Relaxed structures from a DFT study of one Na atom on free-standing pristine graphene, at 6% biaxial tension

They can include metastable forms and reference structures, such as a clean host or a free molecule. Learned potentials proposed many of the starting structures, and made any amorphous part.

A slab (C72Na), relaxed in r2SCAN+rVV10:
73
Lattice="15.6122 0 0 -7.8061 13.5206 0 0 0 14" pbc="T T F"
C 1.308 0.777 5.909
C 3.908 0.773 5.919
C 6.506 0.771 5.92
C 9.104 0.771 5.92
C 11.702 0.773 5.919
C 14.302 0.777 5.909
C -0.001 1.533 5.909
C 2.609 1.528 5.919
C 5.206 1.524 5.92
C 7.805 1.523 5.92
C 10.404 1.524 5.92
C 13 1.528 5.918
C -0.001 3.035 5.919
C 2.604 3.03 5.92
C 5.205 3.026 5.92
C 7.805 3.025 5.92
C 10.405 3.026 5.92
C 13.005 3.03 5.919
C -1.305 3.782 5.92
C 1.302 3.782 5.92
C 3.904 3.779 5.921
C 6.504 3.777 5.92
C 9.105 3.777 5.92
C 11.705 3.779 5.92
C -1.303 5.282 5.92
C 1.301 5.282 5.921
C 3.902 5.28 5.921
C 6.504 5.278 5.92
C 9.106 5.278 5.92
C 11.707 5.28 5.92
C -2.604 6.032 5.92
C -0.001 6.032 5.92
C 2.602 6.031 5.921
C 5.203 6.03 5.92
C 7.805 6.029 5.92
C 10.407 6.03 5.92
C -2.603 7.532 5.92
C -0.001 7.533 5.92
C 2.601 7.532 5.92
C 5.202 7.53 5.92
C 7.805 7.53 5.92
C 10.408 7.53 5.92
C -3.904 8.282 5.92
C -1.302 8.284 5.92
C 1.299 8.283 5.92
C 3.901 8.281 5.92
C 6.503 8.28 5.92
C 9.106 8.28 5.92
C -3.902 9.783 5.92
C -1.301 9.785 5.92
C 1.299 9.785 5.92
C 3.899 9.783 5.92
C 6.502 9.78 5.919
C 9.108 9.78 5.919
C -5.202 10.532 5.919
C -2.602 10.536 5.92
C -0.001 10.537 5.92
C 2.599 10.535 5.92
C 5.199 10.532 5.919
C 7.805 10.527 5.918
C -5.197 12.034 5.918
C -2.6 12.038 5.92
C -0.001 12.038 5.92
C 2.598 12.038 5.92
C 5.194 12.034 5.918
C 7.805 12.029 5.909
C -6.498 12.785 5.909
C -3.899 12.789 5.919
C -1.301 12.791 5.92
C 1.298 12.79 5.92
C 3.896 12.789 5.919
C 6.495 12.785 5.909
Na -0.002 0.021 8.091

A slab (C72Na), relaxed in r2SCAN+rVV10:
73
Lattice="15.6122 0 0 -7.8061 13.5206 0 0 0 14" pbc="T T F"
C 1.291 0.726 0.002
C 3.901 0.731 0.01
C 6.498 0.735 0.007
C 9.097 0.735 0.003
C 11.696 0.735 0.004
C 14.293 0.731 0.007
C -0.019 1.482 0.001
C 2.6 1.482 0.003
C 5.2 1.486 0.009
C 7.798 1.487 0.004
C 10.396 1.487 0.003
C 12.994 1.486 0.005
C -0.019 2.994 0
C 2.6 2.994 0.002
C 5.2 2.99 0.008
C 7.798 2.989 0.003
C 10.396 2.989 0.002
C 12.994 2.99 0.004
C -1.32 3.745 0.006
C 3.901 3.746 0.009
C 6.498 3.741 0.005
C 9.097 3.741 0.002
C 11.695 3.742 0.002
C 1.291 3.75 0.001
C -1.315 5.247 0.005
C 3.897 5.247 0.007
C 6.497 5.244 0.004
C 9.097 5.243 0.001
C 11.697 5.243 0.002
C 1.291 5.252 0.007
C -2.615 5.996 0.003
C -0.013 6 0.006
C 2.594 6 0.007
C 5.196 5.996 0.005
C 7.796 5.994 0.002
C 10.397 5.994 0.001
C -2.613 7.498 0.003
C -0.011 7.499 0.005
C 2.593 7.5 0.005
C 5.195 7.498 0.004
C 7.796 7.496 0.002
C 10.398 7.496 0.002
C -3.914 8.247 0.003
C -1.313 8.249 0.004
C 1.291 8.25 0.005
C 3.894 8.249 0.004
C 6.495 8.247 0.003
C 9.097 8.246 0.003
C -3.912 9.748 0.005
C -1.311 9.75 0.004
C 3.893 9.75 0.004
C 6.494 9.748 0.005
C 9.097 9.747 0.005
C 1.291 9.75 0.003
C -5.214 10.497 0.007
C -2.612 10.499 0.006
C -0.01 10.501 0.004
C 2.592 10.501 0.003
C 5.193 10.499 0.005
C 7.795 10.497 0.006
C -5.212 11.997 0.009
C -2.61 12 0.008
C -0.009 12.002 0.004
C 2.591 12.002 0.003
C 5.192 12 0.005
C 7.794 11.997 0.008
C -6.516 12.744 0.009
C -3.91 12.749 0.009
C 6.491 12.749 0.007
C -1.31 12.753 0.006
C 1.291 12.754 0.003
C 3.891 12.753 0.004
Na 1.291 2.242 2.183
